Relaxed structures from a DFT study of an adatom of Zr on free-standing monolayer 2H-WS2

They can include metastable forms and reference structures, such as a clean host or a free molecule. Learned potentials proposed many of the starting structures, and made any amorphous part.

A slab (S72W36Zr, charge -2, net moment 6 μB), relaxed in r2SCAN+rVV10:
109
Lattice="19.0199 0 0 -9.5099 16.4717 0 0 0 19" pbc="T T F"
S -0.001 1.821 7.108
S 3.167 1.826 7.099
S 6.338 1.829 7.091
S 9.513 1.828 7.091
S 12.684 1.827 7.099
S 15.852 1.821 7.107
S -1.585 4.569 7.099
S 1.583 4.574 7.097
S 4.754 4.576 7.092
S 7.925 4.577 7.091
S 11.096 4.576 7.091
S 14.267 4.574 7.096
S -3.17 7.32 7.095
S 0.001 7.321 7.095
S 3.17 7.323 7.097
S 6.342 7.325 7.099
S 9.509 7.324 7.099
S 12.68 7.323 7.097
S -4.76 10.069 7.1
S -1.585 10.067 7.096
S 1.59 10.069 7.099
S 4.762 10.071 7.107
S 7.925 10.066 7.106
S 11.088 10.071 7.107
S -6.348 12.814 7.108
S -3.172 12.811 7.097
S 0.003 12.81 7.097
S 3.179 12.815 7.107
S 6.353 12.818 7.15
S 7.925 15.542 7.15
S -7.927 15.555 7.106
S -4.76 15.556 7.099
S -1.585 15.556 7.092
S 1.59 15.556 7.098
S 4.758 15.555 7.106
S 9.497 12.818 7.151
W 7.925 2.744 8.65
W 0.017 0 8.678
W 3.167 -0.001 8.665
W 6.343 -0.001 8.653
W 9.507 -0.001 8.653
W 12.683 -0.001 8.664
W 15.834 0.002 8.679
W -1.585 2.746 8.668
W 1.585 2.747 8.66
W 4.756 2.748 8.653
W 11.095 2.748 8.653
W 14.267 2.747 8.66
W -3.166 5.491 8.657
W -0.003 5.491 8.657
W 3.172 5.489 8.654
W 6.338 5.487 8.653
W 9.512 5.487 8.653
W 12.678 5.489 8.654
W -4.753 8.239 8.657
W -1.584 8.236 8.656
W 1.583 8.239 8.657
W 4.754 8.235 8.66
W 7.925 8.237 8.664
W 11.097 8.235 8.66
W -6.34 10.981 8.668
W -3.171 10.979 8.657
W 0.001 10.978 8.657
W 3.17 10.981 8.667
W 6.348 10.964 8.678
W 9.502 10.964 8.679
W -7.916 13.741 8.679
W -4.753 13.725 8.661
W -1.585 13.729 8.654
W 1.584 13.726 8.66
W 4.746 13.74 8.678
W 7.925 13.727 8.714
S 0.007 1.841 10.232
S 3.175 1.835 10.22
S 6.341 1.83 10.212
S 9.51 1.83 10.211
S 12.676 1.835 10.219
S 15.844 1.841 10.233
S -1.585 4.579 10.221
S 1.585 4.579 10.218
S 4.756 4.575 10.215
S 7.925 4.573 10.212
S 11.094 4.575 10.215
S 14.265 4.58 10.218
S -3.169 7.321 10.217
S 0 7.321 10.217
S 3.167 7.319 10.218
S 6.338 7.313 10.22
S 9.512 7.313 10.22
S 12.684 7.319 10.218
S -4.752 10.064 10.221
S -1.585 10.066 10.217
S 1.582 10.065 10.221
S 4.749 10.055 10.232
S 7.925 10.052 10.248
S 11.101 10.054 10.233
S -6.327 12.812 10.233
S -3.166 12.81 10.218
S -0.003 12.81 10.218
S 3.157 12.812 10.232
S -7.915 15.563 10.249
S -4.749 15.559 10.219
S -1.585 15.558 10.215
S 1.579 15.559 10.219
S 4.745 15.563 10.247
S 6.277 12.774 10.33
S 9.574 12.773 10.332
S 7.925 15.631 10.332
Zr 7.923 13.726 11.909

A slab (S72W36Zr, charge -2, net moment 2 μB), relaxed in r2SCAN+rVV10:
109
Lattice="19.0199 0 0 -9.5099 16.4717 0 0 0 19" pbc="T T F"
S 0.005 1.83 7.123
S 3.175 1.831 7.077
S 6.341 1.829 7.085
S 9.515 1.827 7.08
S 12.692 1.829 7.096
S 15.858 1.824 7.103
S -1.584 4.564 7.104
S 1.585 4.578 7.082
S 4.758 4.571 7.08
S 7.928 4.571 7.077
S 11.102 4.569 7.085
S 14.271 4.564 7.096
S -3.171 7.319 7.087
S -0.004 7.318 7.08
S 3.169 7.323 7.074
S 6.341 7.318 7.067
S 9.514 7.317 7.076
S 12.684 7.315 7.08
S -4.757 10.067 7.088
S -1.591 10.066 7.084
S 1.58 10.067 7.079
S 4.752 10.063 7.074
S 7.929 10.062 7.08
S 11.095 10.062 7.085
S -6.35 12.818 7.099
S -3.181 12.816 7.088
S -0.004 12.814 7.084
S 3.17 12.814 7.08
S 6.337 12.807 7.081
S 9.511 12.802 7.076
S 7.928 15.55 7.125
S -7.95 15.567 7.144
S -4.769 15.56 7.101
S -1.589 15.556 7.089
S 1.586 15.556 7.087
S 4.765 15.559 7.104
W 6.337 0.003 8.648
W 9.51 0.005 8.644
W 4.752 2.741 8.644
W 7.934 2.742 8.64
W 11.092 2.737 8.646
W 1.619 2.757 8.647
W 0.007 5.499 8.649
W 3.17 5.498 8.636
W 6.347 5.499 8.633
W 9.509 5.49 8.636
W 12.683 5.494 8.645
W -1.582 8.234 8.643
W 1.581 8.233 8.636
W 4.761 8.23 8.631
W 7.92 8.222 8.633
W 11.1 8.225 8.639
W 14.26 8.23 8.644
W -3.17 10.989 8.645
W -0.005 10.983 8.64
W 3.169 10.985 8.636
W 6.334 10.976 8.636
W 9.511 10.983 8.644
W 12.675 10.98 8.648
W -1.593 13.72 8.646
W 1.587 13.722 8.643
W 4.752 13.713 8.649
W 7.932 13.684 8.645
W 3.178 0.043 8.661
W 12.674 -0.001 8.652
W 15.852 0.008 8.678
W 18.982 0.025 8.693
W 14.277 2.736 8.662
W 17.43 2.738 8.678
W -3.172 5.496 8.652
W -4.758 13.725 8.657
W 11.062 13.69 8.66
S 6.347 1.836 10.202
S 9.509 1.829 10.205
S 12.676 1.829 10.211
S 15.847 1.83 10.245
S 3.183 1.851 10.231
S -1.584 4.593 10.216
S 1.597 4.593 10.207
S 4.763 4.582 10.194
S 7.926 4.576 10.195
S 11.093 4.574 10.199
S 14.263 4.577 10.21
S -3.17 7.328 10.205
S 0.003 7.327 10.204
S 3.173 7.326 10.193
S 6.34 7.319 10.195
S 9.508 7.317 10.195
S 12.679 7.319 10.205
S -4.755 10.064 10.203
S -1.586 10.066 10.201
S 1.584 10.065 10.194
S 4.751 10.058 10.192
S 7.922 10.052 10.193
S 11.092 10.053 10.201
S -6.344 12.802 10.213
S -3.172 12.811 10.21
S -0.001 12.81 10.201
S 3.165 12.803 10.203
S 6.33 12.79 10.207
S 9.498 12.784 10.23
S -7.918 15.548 10.249
S 4.74 15.545 10.215
S -4.753 15.562 10.212
S -1.585 15.555 10.203
S 1.578 15.551 10.205
S 0.027 1.912 10.277
S 7.869 15.49 10.275
Zr 18.937 0.051 11.933

A slab (S72W36Zr, charge -2, net moment 2 μB), relaxed in r2SCAN+rVV10:
109
Lattice="19.0199 0 0 -9.5099 16.4717 0 0 0 19" pbc="T T F"
S -0.004 1.83 7.124
S 3.164 1.826 7.102
S 6.331 1.831 7.097
S 9.507 1.829 7.081
S 12.679 1.831 7.087
S 15.844 1.833 7.076
S -1.583 4.579 7.082
S 1.586 4.565 7.104
S 4.752 4.565 7.097
S 7.92 4.572 7.086
S 11.093 4.573 7.077
S 14.263 4.573 7.081
S -3.167 7.324 7.075
S 0.005 7.319 7.081
S 3.172 7.32 7.088
S 6.338 7.317 7.08
S 9.507 7.319 7.077
S 12.68 7.32 7.068
S -4.75 10.065 7.074
S -1.579 10.069 7.079
S 1.592 10.068 7.085
S 4.759 10.069 7.09
S 7.926 10.064 7.085
S 11.093 10.064 7.08
S -6.335 12.81 7.081
S -3.167 12.815 7.081
S 0.006 12.816 7.085
S 3.183 12.818 7.089
S 6.352 12.821 7.1
S 9.511 12.804 7.075
S -7.926 15.552 7.122
S -4.763 15.561 7.104
S -1.583 15.558 7.088
S 1.59 15.558 7.09
S 4.77 15.562 7.101
S 7.949 15.571 7.144
W 9.51 0.007 8.645
W 12.685 0.004 8.649
W 7.93 2.74 8.646
W 11.087 2.745 8.64
W 14.27 2.743 8.645
W 17.399 2.758 8.646
W -3.168 5.499 8.636
W -0.006 5.5 8.649
W 6.338 5.496 8.646
W 9.512 5.491 8.637
W 12.674 5.501 8.633
W -1.578 8.234 8.636
W 1.583 8.236 8.643
W 4.762 8.232 8.645
W 7.921 8.228 8.64
W 11.102 8.225 8.633
W 14.26 8.232 8.631
W -6.331 10.977 8.635
W -3.168 10.986 8.636
W 0.007 10.984 8.641
W 3.171 10.991 8.646
W 6.348 10.982 8.648
W 9.511 10.986 8.644
W -4.749 13.715 8.649
W -1.585 13.724 8.643
W 1.595 13.721 8.647
W 11.09 13.689 8.645
W 0.042 0.021 8.693
W 3.168 0.01 8.677
W 6.349 0 8.652
W 15.84 0.046 8.661
W 1.594 2.739 8.678
W 4.744 2.738 8.662
W 3.175 5.496 8.652
W 4.759 13.729 8.658
W 7.961 13.695 8.66
S 3.175 1.832 10.245
S 6.346 1.83 10.211
S 9.512 1.831 10.206
S 12.674 1.839 10.202
S 15.837 1.853 10.231
S -1.595 4.594 10.207
S 1.586 4.594 10.215
S 4.759 4.579 10.211
S 7.928 4.577 10.2
S 11.096 4.578 10.195
S 14.258 4.584 10.193
S -3.172 7.327 10.192
S -0.002 7.328 10.204
S 3.172 7.329 10.205
S 6.343 7.321 10.206
S 9.513 7.319 10.195
S 12.682 7.321 10.195
S -4.75 10.06 10.192
S -1.583 10.067 10.194
S 1.587 10.067 10.202
S 4.757 10.066 10.203
S 7.93 10.056 10.201
S 11.1 10.055 10.192
S -6.329 12.792 10.206
S -3.164 12.805 10.203
S 0.003 12.811 10.202
S 3.174 12.813 10.211
S 6.347 12.805 10.213
S 9.525 12.788 10.23
S -4.739 15.547 10.214
S -1.576 15.553 10.206
S 1.586 15.557 10.204
S 4.754 15.564 10.213
S 7.918 15.552 10.248
S -0.025 1.912 10.276
S -7.868 15.492 10.274
Zr 0.084 0.046 11.932

A slab (S72W36Zr, charge -2, net moment 4 μB), relaxed in HSE06:
109
Lattice="18.9535 0 0 -9.4768 16.4142 0 0 0 19" pbc="T T F"
S 0.001 1.813 7.113
S 3.157 1.82 7.104
S 6.316 1.821 7.098
S 9.481 1.822 7.098
S 12.641 1.818 7.104
S 15.797 1.816 7.111
S -1.579 4.552 7.105
S 1.578 4.556 7.101
S 4.739 4.559 7.098
S 7.899 4.562 7.098
S 11.058 4.559 7.098
S 14.218 4.557 7.102
S -3.161 7.295 7.101
S 0.001 7.294 7.1
S 3.16 7.296 7.1
S 6.321 7.299 7.103
S 9.476 7.3 7.104
S 12.634 7.299 7.102
S -4.746 10.036 7.106
S -1.581 10.033 7.101
S 1.584 10.033 7.103
S 4.746 10.034 7.112
S 7.899 10.034 7.115
S 11.049 10.037 7.111
S -6.329 12.772 7.113
S -3.164 12.766 7.102
S 0.002 12.766 7.101
S 3.166 12.77 7.112
S 6.326 12.768 7.141
S -7.897 15.502 7.115
S -4.743 15.501 7.105
S -1.579 15.502 7.098
S 1.587 15.501 7.104
S 4.747 15.498 7.116
S 7.9 15.489 7.15
S 9.457 12.778 7.16
W 0.017 -0.001 8.678
W 3.16 0 8.667
W 9.477 -0.001 8.653
W 15.791 0.007 8.681
W -1.579 2.733 8.667
W 1.581 2.737 8.66
W 4.739 2.737 8.654
W 7.898 2.735 8.651
W 11.058 2.737 8.653
W 14.216 2.737 8.66
W -3.157 5.471 8.656
W -0.001 5.47 8.656
W 3.16 5.47 8.654
W 6.318 5.47 8.653
W 9.48 5.47 8.653
W 12.636 5.471 8.654
W -4.738 8.21 8.657
W -1.58 8.207 8.655
W 1.58 8.207 8.655
W 4.737 8.203 8.659
W 7.898 8.207 8.665
W 11.056 8.208 8.661
W -3.161 10.941 8.657
W 0 10.942 8.656
W 3.16 10.942 8.665
W 6.325 10.932 8.676
W 9.475 10.927 8.68
W 12.63 10.945 8.669
W -7.887 13.694 8.68
W -4.739 13.678 8.661
W -1.579 13.679 8.654
W 1.576 13.678 8.659
W 4.736 13.681 8.678
W 7.876 13.682 8.706
W -3.157 16.413 8.654
W 3.162 16.412 8.665
S 0.008 1.833 10.226
S 3.165 1.83 10.215
S 6.319 1.823 10.206
S 9.478 1.823 10.206
S 12.633 1.827 10.214
S 15.789 1.837 10.228
S -1.579 4.563 10.214
S 1.58 4.562 10.212
S 4.741 4.559 10.208
S 7.899 4.559 10.206
S 11.057 4.558 10.209
S 14.216 4.563 10.212
S -3.159 7.295 10.211
S 0 7.295 10.21
S 3.156 7.292 10.212
S 6.316 7.288 10.214
S 9.479 7.288 10.215
S 12.638 7.294 10.212
S -4.737 10.03 10.215
S -1.58 10.031 10.21
S 1.576 10.028 10.213
S 4.733 10.019 10.222
S 7.897 10.019 10.239
S 11.062 10.019 10.231
S -6.307 12.769 10.229
S -3.157 12.765 10.212
S -0.003 12.764 10.212
S 3.146 12.765 10.223
S -7.885 15.51 10.243
S -4.73 15.504 10.216
S -1.578 15.503 10.209
S 1.575 15.503 10.214
S 4.734 15.505 10.237
S 6.265 12.735 10.304
S 9.543 12.724 10.345
S 7.895 15.578 10.33
Zr 7.897 13.684 11.902

A slab (S72W36Zr), relaxed in r2SCAN+rVV10:
109
Lattice="19.0199 0 0 -9.5099 16.4717 0 0 0 19" pbc="T T F"
S 12.687 1.79 6.747
S 15.859 1.879 6.71
S 3.132 12.778 6.709
S 6.347 12.798 6.739
S 4.773 15.547 6.675
S 1.623 15.57 6.747
S 7.94 15.557 6.739
S 0.011 1.836 6.767
S 3.177 1.832 6.779
S 6.349 1.828 6.777
S 9.522 1.823 6.767
S -1.577 4.586 6.768
S 1.59 4.578 6.779
S 4.761 4.571 6.781
S 7.931 4.568 6.777
S 11.1 4.564 6.766
S 14.263 4.587 6.755
S -3.172 7.326 6.769
S 0 7.321 6.776
S 3.17 7.315 6.778
S 6.342 7.313 6.779
S 9.509 7.314 6.776
S 12.675 7.324 6.77
S -4.762 10.07 6.772
S -1.591 10.065 6.769
S 1.58 10.054 6.769
S 4.754 10.053 6.766
S 7.915 10.06 6.773
S 11.086 10.068 6.774
S -6.347 12.818 6.774
S -3.176 12.814 6.77
S -0.011 12.807 6.756
S 9.504 12.815 6.765
S -7.925 15.569 6.774
S -4.75 15.56 6.777
S -1.573 15.558 6.767
W 15.815 0.054 8.228
W 4.689 13.73 8.227
W -0.002 0.019 8.328
W 3.173 0.002 8.341
W -1.588 2.748 8.321
W 1.589 2.748 8.34
W 4.764 2.742 8.343
W 7.94 2.736 8.336
W 11.117 2.724 8.32
W 14.274 2.736 8.299
W -3.171 5.493 8.327
W 0 5.492 8.339
W 3.175 5.488 8.343
W 6.347 5.484 8.342
W 9.519 5.48 8.337
W 12.681 5.487 8.327
W -1.588 8.238 8.335
W 1.584 8.235 8.339
W 4.754 8.231 8.339
W 7.925 8.231 8.34
W 11.091 8.236 8.336
W 14.261 8.238 8.332
W -3.174 10.984 8.333
W -0.002 10.981 8.327
W 3.167 10.983 8.321
W 6.322 10.972 8.327
W 9.497 10.986 8.333
W 12.672 10.985 8.335
W -4.757 13.729 8.336
W -1.582 13.727 8.327
W 1.598 13.723 8.299
W 7.905 13.738 8.299
W 11.084 13.734 8.334
W 3.267 16.415 8.301
W -3.156 16.469 8.337
W 0.029 16.463 8.32
S -0.006 1.842 9.894
S 3.175 1.831 9.904
S 6.356 1.824 9.902
S 9.539 1.814 9.89
S 12.729 1.771 9.862
S 15.816 1.805 9.871
S -1.593 4.57 9.893
S 1.586 4.577 9.904
S 4.762 4.571 9.906
S 7.938 4.565 9.901
S 11.112 4.552 9.891
S 14.264 4.56 9.878
S -3.175 7.319 9.894
S -0.004 7.323 9.901
S 3.169 7.319 9.903
S 6.342 7.316 9.903
S 9.514 7.313 9.899
S 12.679 7.316 9.894
S -4.76 10.069 9.895
S -1.586 10.071 9.894
S 1.586 10.076 9.893
S 4.742 10.065 9.894
S 7.914 10.069 9.894
S 11.085 10.071 9.896
S -6.349 12.817 9.897
S -3.167 12.814 9.894
S 0.012 12.82 9.878
S 6.297 12.838 9.873
S 9.483 12.826 9.882
S 3.175 12.855 9.871
S 1.661 15.542 9.862
S -7.933 15.564 9.895
S -4.746 15.557 9.9
S -1.556 15.553 9.891
S 7.879 15.579 9.875
Zr 5.375 15.195 10.639
S 4.112 15.938 12.325

A slab (S72W36Zr), relaxed in HSE06:
109
Lattice="18.9535 0 0 -9.4768 16.4142 0 0 0 19" pbc="T T F"
S 0.013 1.83 6.744
S 9.489 1.816 6.749
S 12.642 1.783 6.725
S 15.806 1.874 6.685
S 11.06 4.547 6.746
S -1.571 4.572 6.742
S 14.212 4.574 6.729
S -3.163 7.303 6.743
S 12.628 7.3 6.747
S -4.748 10.037 6.749
S -1.588 10.03 6.744
S 1.573 10.018 6.743
S 4.739 10.017 6.744
S 3.121 12.732 6.685
S -3.167 12.771 6.748
S -0.014 12.762 6.729
S 6.323 12.754 6.718
S 9.467 12.772 6.746
S -1.567 15.505 6.746
S 1.618 15.518 6.725
S 4.755 15.493 6.653
S 7.912 15.505 6.718
S 3.167 1.826 6.758
S 6.328 1.822 6.758
S 1.586 4.562 6.755
S 4.746 4.555 6.76
S 7.904 4.552 6.758
S 0 7.295 6.751
S 3.16 7.289 6.755
S 6.32 7.287 6.758
S 9.475 7.289 6.756
S 7.886 10.026 6.753
S 11.045 10.035 6.753
S -6.327 12.774 6.754
S -7.899 15.515 6.754
S -4.734 15.507 6.757
W 15.759 0.058 8.202
W 4.669 13.682 8.201
W -0.004 0.021 8.302
W 3.162 0.003 8.316
W -1.581 2.741 8.291
W 1.584 2.74 8.313
W 4.748 2.733 8.318
W 7.913 2.727 8.313
W 11.079 2.713 8.296
W 14.227 2.73 8.268
W -3.16 5.475 8.296
W 0.001 5.474 8.31
W 3.164 5.469 8.316
W 6.325 5.465 8.318
W 9.486 5.461 8.312
W 12.636 5.469 8.299
W -1.583 8.209 8.305
W 1.578 8.205 8.31
W 4.737 8.202 8.312
W 7.896 8.203 8.315
W 11.052 8.208 8.31
W 14.21 8.21 8.304
W -3.164 10.946 8.304
W -0.004 10.942 8.296
W 3.154 10.942 8.291
W 6.298 10.935 8.301
W 9.462 10.949 8.309
W 12.627 10.948 8.309
W -4.742 13.682 8.311
W -1.577 13.679 8.299
W 1.59 13.672 8.268
W 7.874 13.692 8.275
W 11.043 13.688 8.309
W -3.145 16.412 8.312
W 0.031 16.405 8.297
W 3.256 16.358 8.273
S 12.692 1.765 9.83
S 15.763 1.807 9.837
S 14.215 4.546 9.844
S 0.012 12.773 9.844
S 3.158 12.803 9.837
S 6.269 12.797 9.842
S 1.658 15.483 9.831
S 7.846 15.529 9.844
S -0.007 1.839 9.862
S 3.163 1.825 9.874
S 6.333 1.818 9.873
S 9.507 1.807 9.862
S 7.911 4.549 9.873
S 11.075 4.537 9.861
S -1.588 4.557 9.858
S 1.579 4.562 9.871
S 4.745 4.556 9.876
S -3.164 7.294 9.86
S -0.005 7.298 9.866
S 3.156 7.294 9.871
S 6.319 7.292 9.874
S 9.48 7.288 9.87
S 12.635 7.292 9.862
S -4.744 10.034 9.863
S -1.581 10.036 9.86
S 1.578 10.039 9.858
S 4.722 10.029 9.862
S 7.885 10.035 9.865
S 11.046 10.036 9.866
S -6.328 12.773 9.866
S -3.156 12.769 9.862
S 9.447 12.783 9.852
S -7.907 15.511 9.866
S -4.73 15.503 9.87
S -1.55 15.498 9.861
Zr 5.351 15.147 10.627
S 4.141 15.855 12.347

A slab (S72W36Zr, charge +2, net moment 2 μB), relaxed in rev-vdW-DF2:
109
Lattice="19.0394 0 0 -9.5197 16.4886 0 0 0 19" pbc="T T F"
S 0.001 1.836 7.139
S 3.178 1.834 7.113
S 6.346 1.835 7.101
S 9.52 1.835 7.092
S 12.695 1.836 7.101
S 15.864 1.835 7.112
S -1.59 4.577 7.112
S 1.59 4.577 7.111
S 4.761 4.577 7.102
S 7.933 4.58 7.091
S 11.106 4.581 7.091
S 14.278 4.578 7.101
S -3.176 7.327 7.095
S 0 7.322 7.099
S 3.175 7.326 7.095
S 6.348 7.326 7.092
S 9.519 7.327 7.091
S 12.69 7.327 7.092
S -4.763 10.076 7.095
S -1.588 10.076 7.092
S 1.588 10.076 7.092
S 4.763 10.076 7.095
S 7.936 10.075 7.101
S 11.102 10.075 7.101
S -6.351 12.823 7.111
S -3.179 12.828 7.099
S 0 12.827 7.091
S 3.18 12.829 7.098
S 6.352 12.823 7.11
S 9.52 12.819 7.112
S -7.931 15.571 7.138
S -4.761 15.578 7.111
S -1.587 15.576 7.094
S 1.588 15.576 7.094
S 4.763 15.579 7.111
S 7.932 15.571 7.138
W 0.001 0 8.701
W 3.192 0.017 8.701
W 6.355 0.004 8.679
W 9.521 0.004 8.669
W 12.687 0.005 8.678
W 15.85 0.018 8.701
W 1.611 2.756 8.701
W 4.768 2.752 8.688
W 7.937 2.751 8.671
W 11.104 2.752 8.671
W 14.273 2.754 8.688
W 17.43 2.756 8.702
W 0 5.496 8.685
W 3.18 5.501 8.679
W 6.351 5.497 8.672
W 9.519 5.495 8.668
W 12.688 5.498 8.672
W 15.859 5.502 8.679
W -1.589 8.245 8.67
W 1.588 8.245 8.67
W 4.762 8.243 8.67
W 7.934 8.239 8.672
W 11.104 8.239 8.672
W 14.276 8.243 8.67
W -3.175 10.991 8.67
W 0 10.993 8.667
W 3.174 10.992 8.67
W 6.346 10.984 8.679
W 9.519 10.982 8.688
W 12.693 10.983 8.679
W -4.761 13.741 8.684
W -1.585 13.742 8.67
W 1.586 13.743 8.67
W 4.761 13.742 8.684
W 7.939 13.716 8.7
W 11.101 13.716 8.7
S 9.521 1.834 10.247
S 7.937 4.582 10.248
S 11.102 4.582 10.248
S -3.177 7.337 10.25
S 3.176 7.337 10.25
S 6.348 7.327 10.248
S 9.519 7.322 10.248
S 12.691 7.327 10.248
S -4.755 10.07 10.249
S -1.585 10.078 10.245
S 1.585 10.078 10.244
S 4.755 10.07 10.249
S -3.166 12.821 10.25
S 0.001 12.824 10.244
S 3.167 12.822 10.249
S -1.577 15.572 10.249
S 1.579 15.572 10.249
S 3.195 1.844 10.279
S 6.363 1.836 10.256
S 12.678 1.837 10.255
S 15.845 1.845 10.279
S 0.001 1.877 10.273
S -1.599 4.605 10.264
S 1.598 4.604 10.264
S 4.771 4.592 10.256
S 14.268 4.592 10.256
S 0 7.337 10.25
S 7.928 10.06 10.256
S 11.11 10.061 10.256
S -6.332 12.803 10.263
S 6.332 12.803 10.263
S 9.52 12.8 10.278
S -7.895 15.55 10.272
S -4.733 15.57 10.263
S 4.735 15.572 10.262
S 7.895 15.55 10.272
Zr 0 0.002 11.909

A slab (S72W36Zr, charge +1, net moment 3 μB), relaxed in rev-vdW-DF2:
109
Lattice="19.0394 0 0 -9.5197 16.4886 0 0 0 19" pbc="T T F"
S 0.001 1.81 7.122
S 3.177 1.833 7.079
S 6.346 1.835 7.068
S 9.521 1.833 7.061
S 12.695 1.835 7.069
S 15.865 1.834 7.079
S -1.588 4.57 7.082
S 1.587 4.569 7.082
S 4.761 4.577 7.069
S 7.934 4.58 7.061
S 11.106 4.581 7.061
S 14.277 4.578 7.069
S -3.175 7.326 7.064
S 0 7.319 7.07
S 3.173 7.324 7.065
S 6.347 7.327 7.062
S 9.519 7.327 7.061
S 12.691 7.328 7.062
S -4.764 10.077 7.064
S -1.588 10.075 7.063
S 1.588 10.075 7.063
S 4.762 10.076 7.065
S 7.935 10.076 7.07
S 11.102 10.076 7.069
S -6.356 12.828 7.081
S -3.181 12.828 7.069
S 0.001 12.825 7.062
S 3.181 12.828 7.069
S 6.355 12.828 7.082
S 9.519 12.821 7.08
S -7.952 15.583 7.121
S -4.767 15.577 7.081
S -1.587 15.574 7.064
S 1.589 15.574 7.063
S 4.769 15.578 7.081
S 7.952 15.583 7.121
W 6.353 0.004 8.645
W 9.521 0.002 8.638
W 12.688 0.004 8.646
W 7.937 2.75 8.639
W 11.104 2.751 8.639
W 3.179 5.498 8.647
W 6.35 5.497 8.64
W 9.519 5.496 8.637
W 12.688 5.498 8.64
W 15.859 5.499 8.646
W -1.588 8.243 8.64
W 1.587 8.243 8.64
W 4.761 8.242 8.639
W 7.933 8.24 8.64
W 11.104 8.24 8.64
W 14.277 8.243 8.639
W -3.175 10.991 8.64
W 0 10.992 8.637
W 3.174 10.991 8.64
W 6.346 10.985 8.647
W 12.691 10.985 8.646
W -1.586 13.741 8.639
W 1.587 13.741 8.639
W 0 -0.001 8.719
W 3.185 0.021 8.667
W 15.857 0.021 8.668
W 1.611 2.745 8.668
W 17.43 2.746 8.669
W 4.768 2.751 8.653
W 14.274 2.752 8.653
W 0 5.492 8.655
W 9.518 10.984 8.654
W -4.763 13.741 8.654
W 4.763 13.742 8.654
W 7.947 13.721 8.669
W 11.093 13.72 8.669
S 6.36 1.836 10.222
S 9.521 1.833 10.215
S 12.681 1.836 10.222
S -1.599 4.598 10.231
S 1.598 4.597 10.231
S 4.77 4.587 10.223
S 7.937 4.581 10.215
S 11.103 4.582 10.215
S 14.269 4.589 10.222
S -3.177 7.334 10.217
S -0.001 7.333 10.219
S 3.175 7.332 10.217
S 6.347 7.327 10.216
S 9.519 7.324 10.216
S 12.691 7.328 10.216
S -4.757 10.071 10.217
S -1.586 10.077 10.214
S 1.585 10.076 10.214
S 4.756 10.071 10.217
S 7.929 10.063 10.223
S 11.108 10.063 10.223
S -6.336 12.805 10.231
S -3.168 12.821 10.218
S 0 12.823 10.213
S 3.168 12.821 10.218
S 6.336 12.805 10.231
S -4.737 15.573 10.23
S -1.58 15.572 10.216
S 1.581 15.572 10.216
S 4.739 15.574 10.231
S 3.196 1.843 10.252
S 15.846 1.844 10.252
S 0 1.894 10.275
S 9.52 12.8 10.253
S -7.877 15.54 10.273
S 7.88 15.542 10.272
Zr 9.517 16.483 11.939

A slab (S72W36Zr, net moment 4 μB), relaxed in rev-vdW-DF2:
109
Lattice="19.0394 0 0 -9.5197 16.4886 0 0 0 19" pbc="T T F"
S 0.001 1.832 7.091
S 3.177 1.83 7.085
S 6.351 1.83 7.084
S 9.526 1.828 7.09
S 12.699 1.822 7.101
S 15.867 1.822 7.107
S -1.589 4.575 7.092
S 1.586 4.581 7.083
S 4.762 4.578 7.081
S 7.937 4.576 7.085
S 11.11 4.575 7.09
S 14.279 4.577 7.093
S -3.178 7.329 7.09
S -0.004 7.329 7.085
S 3.172 7.327 7.083
S 6.35 7.325 7.086
S 9.519 7.326 7.092
S 12.69 7.33 7.092
S -4.772 10.082 7.097
S -1.591 10.078 7.089
S 1.588 10.079 7.091
S 4.759 10.074 7.091
S 7.936 10.068 7.092
S 11.093 10.083 7.104
S -6.36 12.831 7.103
S -3.177 12.825 7.091
S 0.001 12.825 7.092
S 3.181 12.826 7.105
S 6.358 12.826 7.133
S 9.487 12.843 7.148
S -7.925 15.573 7.091
S -4.758 15.573 7.091
S -1.581 15.571 7.089
S 1.597 15.571 7.1
S 4.769 15.567 7.112
S 7.938 15.56 7.134
W 0.029 0.008 8.67
W 3.18 0.005 8.669
W 6.352 0.001 8.663
W 15.866 0 8.7
W -1.584 2.747 8.674
W 4.765 2.748 8.658
W 7.936 2.746 8.661
W 11.108 2.746 8.669
W 1.593 2.753 8.661
W 14.279 2.75 8.674
W -3.174 5.497 8.666
W 0 5.497 8.661
W 3.174 5.495 8.657
W 6.348 5.491 8.659
W 9.521 5.49 8.664
W 12.692 5.496 8.667
W -1.589 8.245 8.663
W 1.585 8.242 8.661
W 4.758 8.235 8.661
W 7.931 8.235 8.67
W 11.104 8.241 8.67
W 14.276 8.245 8.668
W -3.177 10.993 8.667
W -0.003 10.991 8.665
W 3.174 10.989 8.673
W 6.352 10.964 8.671
W 9.497 10.977 8.683
W 12.683 10.997 8.678
W -4.759 13.743 8.669
W -1.588 13.74 8.665
W 1.583 13.738 8.673
W 4.757 13.738 8.699
W -7.93 13.767 8.682
W 7.903 13.756 8.728
W 0.002 16.487 8.668
W 3.179 16.484 8.683
S 0.015 1.848 10.247
S 3.182 1.84 10.239
S 6.349 1.833 10.236
S 9.519 1.831 10.241
S -1.584 4.585 10.241
S 1.59 4.584 10.235
S 4.761 4.578 10.234
S 7.933 4.576 10.237
S 11.106 4.578 10.243
S 14.279 4.586 10.245
S -3.174 7.33 10.241
S -0.001 7.328 10.237
S 3.17 7.322 10.235
S 6.343 7.316 10.24
S 9.518 7.318 10.243
S 12.693 7.327 10.244
S -4.763 10.077 10.244
S -1.589 10.075 10.241
S 1.582 10.07 10.241
S 4.751 10.054 10.247
S -3.173 12.824 10.243
S -0.007 12.82 10.244
S -4.752 15.578 10.242
S -1.586 15.572 10.241
S 12.691 1.834 10.251
S 15.864 1.851 10.258
S 7.925 10.054 10.265
S 11.103 10.066 10.253
S -6.339 12.831 10.252
S 3.153 12.815 10.258
S 6.277 12.759 10.327
S 9.545 12.81 10.32
S -7.917 15.589 10.265
S 1.582 15.571 10.25
S 4.759 15.571 10.28
S 7.956 15.66 10.326
Zr 7.843 13.789 11.919
